Relaxed point defects in ZnAlAsSe (R3m)

Each is one defect in a periodic cell, named by the atoms that it adds and removes. Nearby atoms may have rearranged, and its site needn't be the most stable one. Unless it was free, the lattice is the bulk crystal's, which may come from another functional.

As in place of one Se atom (Al24As25Se23Zn24, charge +1), relaxed in r2SCAN:
96
Lattice="12.0324 6.9469 0 12.0324 -6.9469 0 -4.0108 4.6313 -13.086" pbc="T T T"
Zn 10.054 1.162 -13.076
Zn 0.008 4.648 -13.083
Zn 3.979 4.554 -13.068
Zn 2.013 8.105 -13.082
Zn 6.012 8.097 -13.075
As 8.032 -2.314 -10.66
As 2.037 1.179 -10.694
As 6.051 1.158 -10.668
As 10.046 1.155 -10.656
As 14.045 1.161 -10.656
As 0.009 4.63 -10.659
As 8.04 4.632 -10.666
As 12.054 4.642 -10.673
As 16.054 4.64 -10.671
As 6.021 8.109 -10.654
As 10.043 8.11 -10.671
As 4.025 4.65 -10.647
Al 4.032 0.018 -9.897
Al 8.033 0.01 -9.875
Al 12.04 0.001 -9.875
Al -2.006 3.481 -9.873
Al 2.01 3.485 -9.872
Al 6.014 3.471 -9.882
Al 10.038 3.477 -9.884
Al 14.052 3.483 -9.884
Al 18.05 3.488 -9.878
Al 8.018 6.947 -9.888
Al 4.005 6.956 -9.862
Al 12.038 6.957 -9.895
Se 4.011 0.006 -7.456
Se 8.035 6.934 -7.461
Se 12.046 6.958 -7.456
Se 10.034 -3.476 -7.438
Se 8.033 -0.007 -7.436
Se 12.032 -0.007 -7.436
Se 16.049 0.002 -7.431
Se 2.018 3.48 -7.438
Se 6.032 3.473 -7.445
Se 10.037 3.469 -7.448
Se 14.036 3.475 -7.447
Se 18.045 3.469 -7.441
Zn 6.013 -1.149 -6.561
Zn 20.052 2.298 -6.57
Zn 10.039 5.785 -6.552
Zn 10.022 -1.166 -6.524
Zn 14.038 -1.16 -6.541
Zn 0.014 2.324 -6.542
Zn 4.02 2.317 -6.548
Zn 8.028 2.309 -6.537
Zn 12.04 2.314 -6.542
Zn 16.033 2.317 -6.544
Zn 6.027 5.789 -6.549
Zn 14.043 5.792 -6.549
As 20.067 2.302 -4.159
As 12.039 -4.628 -4.121
As 6.008 -1.156 -4.143
As 10.024 -1.168 -4.096
As 14.046 -1.155 -4.119
As 18.055 -1.151 -4.126
As 4.014 2.311 -4.123
As 8.016 2.313 -4.111
As 12.022 2.31 -4.114
As 16.042 2.322 -4.123
As 10.026 5.792 -4.124
As 14.03 5.788 -4.126
Al 7.966 -2.348 -3.289
Al 12.025 -2.319 -3.315
Al 16.044 -2.317 -3.34
Al 2.005 1.163 -3.334
Al 6.009 1.154 -3.322
Al 10.001 1.152 -3.308
Al 14.023 1.163 -3.332
Al 18.043 1.168 -3.345
Al 22.06 1.163 -3.329
Al 8.021 4.636 -3.337
Al 12.021 4.639 -3.333
Al 16.03 4.646 -3.34
As 8.083 -2.302 -0.9
Se 12.079 -2.316 -0.892
Se 16.066 -2.302 -0.907
Se 10.013 1.143 -0.88
Se 2.012 1.161 -0.9
Se 6.018 1.169 -0.891
Se 14.05 1.162 -0.9
Se 18.083 1.191 -0.914
Se 22.091 1.156 -0.903
Se 8.031 4.63 -0.9
Se 12.03 4.619 -0.899
Se 16.036 4.646 -0.907
Zn 6.056 -3.403 -0.045
Zn 10 -3.429 -0.024
Zn 0.007 -0.002 0
Zn 12.03 -0.005 -0.001
Zn 16.066 0.017 -0.007
Zn 20.084 0.011 -0.009
Zn 14.041 3.481 -0.002

As in place of one Se atom (Al24As25Se23Zn24, atomic moments summing to 0.6 μB), relaxed in r2SCAN:
96
Lattice="12.0324 6.9469 0 12.0324 -6.9469 0 -4.0108 4.6313 -13.086" pbc="T T T"
Zn 10.043 1.165 -13.081
Zn 3.979 4.549 -13.074
Zn 2.006 8.103 -13.083
Zn 6.012 8.092 -13.078
As 8.028 -2.314 -10.659
As 2.022 1.173 -10.683
As 6.04 1.155 -10.659
As 10.04 1.16 -10.657
As 14.042 1.16 -10.656
As 0.007 4.631 -10.66
As 8.027 4.629 -10.661
As 12.047 4.638 -10.667
As 16.05 4.639 -10.668
As 6.02 8.109 -10.655
As 10.036 8.11 -10.668
As 4.016 4.65 -10.646
Al 4.025 0.014 -9.9
Al 8.032 0.005 -9.883
Al 12.039 -0.001 -9.884
Al -2 3.478 -9.883
Al 2.015 3.48 -9.883
Al 6.012 3.468 -9.887
Al 10.035 3.477 -9.889
Al 14.05 3.479 -9.89
Al 18.052 3.481 -9.886
Al 8.025 6.944 -9.897
Al 4.014 6.952 -9.872
Al 12.04 6.954 -9.897
Se 4.008 0.006 -7.457
Se 8.027 6.937 -7.463
Se 12.037 6.954 -7.453
Se 10.033 -3.476 -7.444
Se 8.031 -0.004 -7.441
Se 12.033 -0.005 -7.441
Se 16.047 0.001 -7.433
Se 2.012 3.478 -7.442
Se 6.024 3.47 -7.443
Se 10.032 3.469 -7.448
Se 14.038 3.476 -7.448
Se 18.046 3.471 -7.445
Zn 6.012 -1.149 -6.554
Zn 20.053 2.301 -6.559
Zn 10.023 -1.164 -6.524
Zn 14.038 -1.161 -6.535
Zn 0.012 2.322 -6.535
Zn 4.013 2.315 -6.54
Zn 8.024 2.309 -6.532
Zn 12.04 2.315 -6.538
Zn 16.036 2.316 -6.536
Zn 6.026 5.787 -6.543
Zn 10.028 5.786 -6.544
Zn 14.04 5.792 -6.543
As 12.033 -4.629 -4.113
As 6.008 -1.155 -4.139
As 10.023 -1.167 -4.1
As 14.039 -1.156 -4.113
As 18.051 -1.156 -4.12
As 4.012 2.313 -4.115
As 8.018 2.312 -4.108
As 12.025 2.31 -4.112
As 16.045 2.322 -4.115
As 20.059 2.304 -4.149
As 10.027 5.79 -4.119
As 14.03 5.79 -4.121
Al 7.981 -2.343 -3.301
Al 12.029 -2.318 -3.32
Al 16.045 -2.317 -3.344
Al 6.014 1.15 -3.328
Al 10.013 1.149 -3.318
Al 2.005 1.161 -3.339
Al 14.036 1.161 -3.34
Al 18.052 1.161 -3.345
Al 22.057 1.16 -3.335
Al 8.023 4.631 -3.341
Al 12.028 4.632 -3.338
Al 16.039 4.643 -3.344
As 8.064 -2.303 -0.903
Se 12.057 -2.322 -0.89
Se 16.056 -2.305 -0.907
Se 10.013 1.146 -0.886
Se 2.007 1.161 -0.902
Se 6.01 1.171 -0.894
Se 14.04 1.16 -0.903
Se 18.068 1.177 -0.91
Se 22.082 1.155 -0.903
Se 8.026 4.63 -0.902
Se 12.03 4.622 -0.9
Se 16.039 4.639 -0.909
Zn 6.066 -3.412 -0.039
Zn 9.969 -3.433 -0.014
Zn 4.014 0.004 0
Zn 12.024 -0.007 0.001
Zn 16.056 0.012 -0.004
Zn 20.075 0.011 -0.009
Zn 14.044 3.481 -0.004
Zn 12.032 6.946 0.001
